Relaxed structures: I4/mcm SrS2(001) on P63/mmc SrCuAs(10-10)

2 cells of SrS2(001) on 2 of SrCuAs(10-10), with [110] along [1-210]; the film is strained by −1.4% and −1.7% in the plane and +1.1% along its normal. The learned potential PET-MAD placed the film on the substrate, for up to three pairs of terminations. DFT then relaxed up to 6 Å on each side of the interface, with the rest of the substrate held and the rest of the film rigid, and the same atoms of each slab alone.

The interface (24 As, 24 Cu, 40 S and 44 Sr atoms), relaxed in r2SCAN+rVV10:
132
Lattice="8.484 0 0 0 8.5123 0 0 0 56" pbc="T T F"
Cu 2.121 6.383 7.163
Cu 6.363 6.383 7.163
As 0 6.378 7.998
As 4.242 6.378 7.998
Sr 2.124 0.025 9.269
Sr 6.366 0.025 9.269
Sr 2.122 4.232 9.266
Sr 6.364 4.232 9.266
As 0.001 2.127 10.392
As 4.243 2.127 10.392
Cu 4.239 6.385 10.437
Cu 8.482 6.385 10.437
As 2.119 6.383 11.648
As 6.361 6.383 11.648
Cu 2.122 2.131 11.659
Cu 6.364 2.131 11.659
Sr 0 0 12.878
Sr 4.242 0 12.878
Sr 0 4.256 12.878
Sr 4.242 4.256 12.878
As 2.121 2.128 14.102
As 6.363 2.128 14.102
Cu 2.121 6.384 14.102
Cu 6.363 6.384 14.102
Cu 0 2.128 15.327
Cu 4.242 2.128 15.327
As 0 6.384 15.327
As 4.242 6.384 15.327
Sr 2.121 0 16.552
Sr 6.363 0 16.552
Sr 2.121 4.256 16.552
Sr 6.363 4.256 16.552
As 0 2.128 17.776
As 4.242 2.128 17.776
Cu 0 6.384 17.776
Cu 4.242 6.384 17.776
Cu 2.121 2.128 19.001
Cu 6.363 2.128 19.001
As 2.121 6.384 19.001
As 6.363 6.384 19.001
Sr 0 0 20.225
Sr 4.242 0 20.225
Sr 0 4.256 20.225
Sr 4.242 4.256 20.225
As 2.121 2.128 21.45
As 6.363 2.128 21.45
Cu 2.121 6.384 21.45
Cu 6.363 6.384 21.45
Cu 0 2.128 22.674
Cu 4.242 2.128 22.674
As 0 6.384 22.674
As 4.242 6.384 22.674
Sr 2.134 0.003 23.925
Sr 6.377 0 23.921
Sr 2.121 4.249 23.893
Sr 6.366 4.247 23.886
Cu 0.045 6.388 25.064
Cu 4.279 6.388 25.063
As 4.221 2.097 25.233
As 8.465 2.096 25.215
As 2.167 6.348 26.243
As 6.423 6.331 26.232
Cu 2.091 2.191 26.417
Cu 6.351 2.187 26.407
Sr 4.178 4.485 27.543
Sr 8.408 4.466 27.57
Sr 4.572 8.223 27.692
Sr 0.291 8.264 27.712
As 1.772 2.477 28.925
As 6.191 2.47 28.911
Cu 4.002 2.255 29.597
S 2.64 0.41 29.689
S 6.873 0.39 29.729
S 0.035 6.034 30.004
S 4.225 6.122 29.957
Cu 8.248 2.377 30.258
Sr 6.296 4.696 31.345
Sr 2.144 4.603 31.358
Sr 0.669 8.266 31.73
Sr 4.8 8.405 31.761
S 8.16 2.496 32.563
S 6.115 2.353 33.203
S 2.775 0.92 33.727
S 3.962 6.223 33.733
S 7.065 7.691 33.698
S 2.951 3.006 33.777
S 1.845 6.306 33.755
S 7.139 5.61 33.967
Sr 0.75 4.186 35.558
Sr 4.994 4.186 35.592
Sr 0.752 8.442 35.592
Sr 4.992 8.442 35.558
S 7.086 1.005 37.504
S 3.925 2.031 37.504
S 1.817 2.084 37.506
S 7.144 3.114 37.508
S 2.844 5.261 37.504
S 6.059 6.34 37.506
S 8.168 6.287 37.504
S 2.902 7.37 37.508
Sr 4.992 4.186 39.419
Sr 0.75 8.442 39.419
Sr 0.752 4.186 39.453
Sr 4.994 8.442 39.453
S 2.844 1.005 41.365
S 8.168 2.031 41.365
S 6.059 2.084 41.367
S 2.902 3.114 41.369
S 7.086 5.261 41.365
S 1.817 6.34 41.367
S 3.925 6.287 41.365
S 7.144 7.37 41.369
Sr 0.75 4.186 43.28
Sr 4.994 4.186 43.314
Sr 0.752 8.442 43.314
Sr 4.992 8.442 43.28
S 7.098 1.009 45.19
S 7.132 3.112 45.195
S 2.856 5.265 45.19
S 2.89 7.369 45.195
S 3.922 2.045 45.279
S 1.819 2.076 45.278
S 6.061 6.333 45.278
S 8.164 6.301 45.279
Sr 4.991 4.19 47.136
Sr 0.749 8.447 47.136
Sr 0.751 4.19 47.177
Sr 4.993 8.446 47.177
S 8.163 2.038 48.819
S 6.076 2.088 48.811
S 1.834 6.344 48.811
S 3.921 6.294 48.819

The strained slab of I4/mcm SrS2(001) alone (40 S and 20 Sr atoms), relaxed in r2SCAN+rVV10:
60
Lattice="8.484 0 0 0 8.5123 0 0 0 33.6" pbc="T T F"
S 2.924 4.479 7.156
S 7.166 8.051 7.188
S 2.928 6.376 8.08
S 7.169 6.187 8.168
Sr 4.938 4.413 9.246
Sr 0.92 4.417 9.255
Sr 0.705 8.149 9.258
Sr 5.154 8.147 9.265
S 2.921 0.966 11.047
S 8.238 2.038 10.973
S 6.109 2.055 10.973
S 2.941 3.082 11.17
S 7.16 5.225 11.339
S 1.88 6.305 11.414
S 3.979 6.279 11.414
S 7.183 7.327 11.391
Sr 0.808 4.17 13.145
Sr 5.05 8.426 13.145
Sr 5.052 4.17 13.179
Sr 0.81 8.426 13.179
S 7.144 0.988 15.09
S 3.983 2.015 15.091
S 1.875 2.068 15.093
S 7.202 3.098 15.095
S 2.902 5.245 15.09
S 6.117 6.324 15.093
S 8.226 6.271 15.091
S 2.96 7.354 15.095
Sr 0.81 4.17 17.04
Sr 5.05 4.17 17.006
Sr 0.808 8.426 17.006
Sr 5.052 8.426 17.04
S 2.902 0.988 18.952
S 8.226 2.015 18.952
S 6.117 2.068 18.954
S 2.96 3.098 18.956
S 7.144 5.245 18.952
S 1.875 6.324 18.954
S 3.983 6.271 18.952
S 7.202 7.354 18.956
Sr 0.808 4.17 20.867
Sr 5.052 4.17 20.901
Sr 0.81 8.426 20.901
Sr 5.05 8.426 20.867
S 7.156 0.993 22.777
S 7.19 3.096 22.782
S 2.914 5.249 22.777
S 2.948 7.352 22.782
S 3.98 2.028 22.866
S 1.877 2.06 22.865
S 6.119 6.316 22.865
S 8.222 6.284 22.866
Sr 5.049 4.174 24.723
Sr 0.807 8.43 24.723
Sr 0.809 4.173 24.764
Sr 5.051 8.43 24.764
S 8.221 2.022 26.406
S 6.134 2.072 26.398
S 1.892 6.328 26.398
S 3.979 6.278 26.406
